Relaxed point defects in ZnHfN2 (P3m1)

Each is one defect in a periodic cell, named by the atoms that it adds and removes. Nearby atoms may have rearranged, and its site needn't be the most stable one. Unless it was free, the lattice is the bulk crystal's, which may come from another functional.

One interstitial Cu atom (CuHf18N36Zn18, charge +1), loosely relaxed in r2SCAN:
73
Lattice="9.7379 0 0 4.869 8.4333 0 0 0 10.5617" pbc="T T T"
N 1.631 0.943 0.998
N 4.875 0.95 1.009
N 8.121 0.947 1.011
N 3.259 3.751 1.012
N 6.501 3.754 1.012
N 9.741 3.754 1.016
N 4.878 6.563 1.01
N 8.121 6.566 1.012
N 11.368 6.563 1.04
Hf 3.268 1.884 2.273
Hf 9.703 1.881 2.275
Hf 6.481 7.457 2.274
Hf 9.734 7.493 2.348
Hf 12.97 7.488 2.349
Hf 6.48 1.87 2.356
Hf 4.866 4.676 2.357
Hf 8.099 4.679 2.358
Hf 11.355 4.677 2.352
N 0.007 0.004 3.326
N 3.241 0.004 3.326
N 6.495 0.002 3.328
N 1.625 2.802 3.332
N 4.862 2.809 3.316
N 8.123 2.807 3.315
N 3.249 5.624 3.326
N 6.491 5.633 3.317
N 9.74 5.625 3.325
Cu 1.627 0.928 4.318
Zn 4.877 2.814 5.254
Zn 8.114 2.812 5.253
Zn 11.368 3.131 5.272
Zn 6.494 5.619 5.254
Zn 9.755 5.629 5.27
Zn 12.98 5.626 5.27
Zn 8.411 8.272 5.261
Zn 14.317 8.269 5.26
Zn 11.365 8.424 5.271
N 1.632 0.949 6.331
N 4.899 0.942 6.297
N 8.099 0.943 6.299
N 3.263 3.777 6.302
N 6.5 3.755 6.29
N 9.738 3.777 6.305
N 4.862 6.548 6.299
N 8.138 6.55 6.302
N 11.37 6.567 6.324
Hf 3.218 1.856 7.603
Hf 6.481 1.869 7.631
Hf 9.746 1.857 7.604
Hf 4.864 4.678 7.63
Hf 8.099 4.677 7.626
Hf 6.481 7.508 7.6
Hf 11.351 4.692 7.69
Hf 9.74 7.484 7.689
Hf 12.96 7.481 7.689
N 0.001 0.001 8.595
N 3.243 0.002 8.595
N 6.492 0.006 8.632
N 1.624 2.81 8.6
N 4.866 2.811 8.583
N 8.119 2.809 8.583
N 3.251 5.62 8.632
N 6.492 5.631 8.584
N 9.731 5.621 8.631
Zn 1.625 2.815 10.525
Zn 4.898 2.825 10.51
Zn 8.098 2.824 10.512
Zn 6.498 5.595 10.512
Zn 4.869 8.431 10.52
Zn 8.122 8.43 10.52
Zn 6.497 0.01 10.56
Zn 3.26 5.616 10.56
Zn 9.735 5.619 10.559

One interstitial Cu atom (CuHf18N36Zn18, charge +3), loosely relaxed in r2SCAN:
73
Lattice="9.7379 0 0 4.869 8.4333 0 0 0 10.5617" pbc="T T T"
Zn 0.018 0.001 0.008
Zn 3.278 0.009 0.032
Zn 7.751 2.618 0.018
Zn 4.885 2.773 0.029
Zn 3.27 5.623 0.009
Zn 6.491 5.617 0.012
Zn 9.732 6 0.024
Zn 11.369 8.426 0.046
N 4.88 6.562 1.048
N 4.886 0.933 1.102
N 8.117 0.92 1.062
N 1.656 0.954 1.053
N 3.282 3.715 1.061
N 6.459 3.746 1.065
N 9.688 3.801 1.086
N 8.108 6.599 1.069
N 11.382 6.574 1.062
Hf 9.732 1.875 2.358
Hf 4.884 4.668 2.411
Hf 8.134 4.667 2.376
Hf 11.337 4.667 2.362
Hf 6.51 7.471 2.398
Hf 12.982 7.48 2.398
Hf 6.481 1.847 2.481
Hf 3.255 1.855 2.471
Hf 9.743 7.503 2.475
N 0.015 0.007 3.335
N 11.358 2.814 3.345
N 3.247 5.604 3.342
N 4.878 2.812 3.412
N 8.13 2.815 3.357
N 6.492 5.619 3.364
N 9.743 5.609 3.363
N 8.116 8.419 3.41
N 11.378 8.42 3.415
Zn 1.679 2.78 5.268
Zn 4.914 2.791 5.336
Zn 8.149 2.799 5.277
Zn 3.329 5.617 5.269
Zn 6.514 5.615 5.29
Zn 9.772 5.604 5.282
Zn 4.915 8.366 5.262
Zn 8.151 8.408 5.337
Zn 11.407 8.407 5.339
N 1.665 0.918 6.34
N 8.157 0.918 6.342
N 3.283 3.722 6.344
N 6.535 3.724 6.345
N 9.777 3.727 6.324
N 4.905 6.542 6.333
N 4.916 0.913 6.392
N 8.161 6.537 6.351
N 11.402 6.529 6.353
Hf 9.768 1.777 7.529
Hf 11.445 4.682 7.535
Hf 8.094 4.676 7.578
Hf 3.294 1.834 7.688
Hf 6.521 1.831 7.687
Hf 4.901 4.657 7.689
Hf 6.518 7.458 7.692
Hf 9.773 7.466 7.696
Hf 13.029 7.458 7.703
N 3.271 5.584 8.639
N 6.532 5.592 8.641
N 4.911 8.423 8.64
N 1.629 2.795 8.679
N 4.918 2.785 8.654
N 8.213 2.807 8.685
N 9.783 5.532 8.683
N 8.156 8.401 8.657
N 11.401 8.406 8.667
Zn 9.846 3.664 9.714
Cu 2.171 2.533 10.509

One interstitial Cu atom (CuHf18N36Zn18, charge -1), loosely relaxed in r2SCAN:
73
Lattice="9.7379 0 0 4.869 8.4333 0 0 0 10.5617" pbc="T T T"
Zn 6.485 0.046 0.027
Zn 9.717 0.053 0.019
Cu 3.198 0.597 0.009
Zn 8.091 2.851 0.05
Zn 11.438 2.95 0.008
Zn 6.109 5.46 0.026
Zn 12.85 5.536 0.012
Zn 4.866 2.805 0.055
N 1.544 1.043 1.096
N 4.898 0.995 1.102
N 8.09 0.976 1.063
N 6.451 3.76 1.079
N 8.03 6.546 1.146
N 4.803 6.598 1.058
N 11.343 6.654 1.13
N 3.31 3.753 1.175
N 9.657 3.76 1.158
Hf 6.463 7.521 2.343
Hf 9.679 7.515 2.306
Hf 3.203 1.89 2.42
Hf 6.453 1.886 2.43
Hf 9.704 1.901 2.402
Hf 8.082 4.723 2.401
Hf 12.94 7.52 2.402
Hf 4.811 4.689 2.49
Hf 11.315 4.704 2.482
N 3.213 0.019 3.352
N 6.45 0.022 3.375
N 9.705 0.025 3.363
N 4.849 2.833 3.434
N 8.075 2.843 3.39
N 11.332 2.85 3.429
N 6.454 5.673 3.369
N 9.71 5.667 3.386
N 12.946 5.659 3.427
Zn 3.229 0.028 5.264
Zn 9.744 0.036 5.273
Zn 6.53 0.058 5.283
Zn 4.894 2.822 5.347
Zn 8.101 2.81 5.297
Zn 9.804 5.618 5.308
Zn 6.502 5.677 5.276
Zn 11.387 2.898 5.365
Zn 12.94 5.63 5.361
N 1.64 0.96 6.323
N 4.885 0.969 6.34
N 8.122 0.98 6.335
N 6.512 3.786 6.348
N 4.897 6.603 6.329
N 8.122 6.592 6.297
N 3.283 3.786 6.413
N 9.755 3.797 6.385
N 11.375 6.598 6.377
Hf 9.776 7.539 7.538
Hf 4.866 4.699 7.642
Hf 8.126 4.68 7.569
Hf 6.463 7.542 7.603
Hf 3.259 1.876 7.698
Hf 6.512 1.897 7.727
Hf 9.742 1.902 7.653
Hf 13.003 7.524 7.669
Hf 11.374 4.698 7.969
N 0.022 0.037 8.634
N 6.494 0.021 8.648
N 1.632 2.721 8.621
N 3.378 5.717 8.641
N 4.898 2.85 8.672
N 8.129 2.856 8.664
N 6.554 5.694 8.694
N 9.604 5.747 8.678
N 8.131 8.423 8.655
Zn 8.203 6.687 9.797
Zn 10.391 5.223 10.438

One interstitial Cu atom (CuHf18N36Zn18, charge +2, atomic moments summing to 0.8 μB), loosely relaxed in r2SCAN:
73
Lattice="9.7379 0 0 4.869 8.4333 0 0 0 10.5617" pbc="T T T"
Zn 3.261 5.615 -0.001
N 1.627 0.941 0.999
N 4.874 0.943 1.016
N 8.122 0.942 1.005
N 3.25 3.751 1.019
N 6.498 3.754 1.013
N 9.743 3.758 1.01
N 4.874 6.565 1.011
N 8.125 6.563 1.008
N 11.369 6.564 1.048
Hf 9.693 1.897 2.246
Hf 3.278 1.887 2.262
Hf 6.497 7.446 2.251
Hf 12.97 7.488 2.343
Hf 6.491 1.869 2.364
Hf 4.868 4.674 2.366
Hf 8.109 4.678 2.365
Hf 11.355 4.682 2.355
Hf 9.74 7.486 2.356
N 0.026 0.016 3.329
N 3.228 0.007 3.332
N 1.618 2.787 3.337
N 4.863 2.803 3.314
N 8.127 2.808 3.315
N 6.494 5.634 3.313
N 9.743 5.624 3.334
N 12.985 5.628 3.33
N 11.365 8.431 3.333
Cu 1.589 0.922 4.329
Zn 6.496 5.616 5.249
Zn 4.879 2.815 5.251
Zn 8.11 2.818 5.251
Zn 11.363 3.158 5.263
Zn 9.759 5.633 5.276
Zn 12.976 5.627 5.273
Zn 8.426 8.262 5.252
Zn 14.29 8.255 5.255
Zn 11.362 8.423 5.275
N 4.891 0.943 6.298
N 8.098 0.945 6.297
N 1.635 0.954 6.303
N 3.258 3.771 6.299
N 6.494 3.754 6.293
N 9.734 3.777 6.307
N 4.864 6.548 6.297
N 8.134 6.549 6.302
N 11.369 6.568 6.332
Hf 3.238 1.868 7.62
Hf 6.485 1.867 7.629
Hf 9.73 1.871 7.62
Hf 4.86 4.679 7.626
Hf 8.105 4.678 7.625
Hf 6.491 7.487 7.611
Hf 11.358 4.689 7.701
Hf 9.74 7.487 7.697
Hf 12.962 7.481 7.699
N 0.013 0.005 8.579
N 3.237 0.007 8.591
N 6.492 0.007 8.634
N 1.624 2.802 8.594
N 4.867 2.811 8.59
N 8.115 2.812 8.585
N 3.254 5.622 8.635
N 6.489 5.628 8.586
N 9.733 5.621 8.628
Zn 1.627 2.813 10.518
Zn 4.9 2.826 10.517
Zn 8.092 2.827 10.511
Zn 6.497 5.591 10.512
Zn 4.874 8.432 10.507
Zn 8.124 8.431 10.515
Zn 6.496 0.011 10.56
Zn 9.734 5.618 10.554
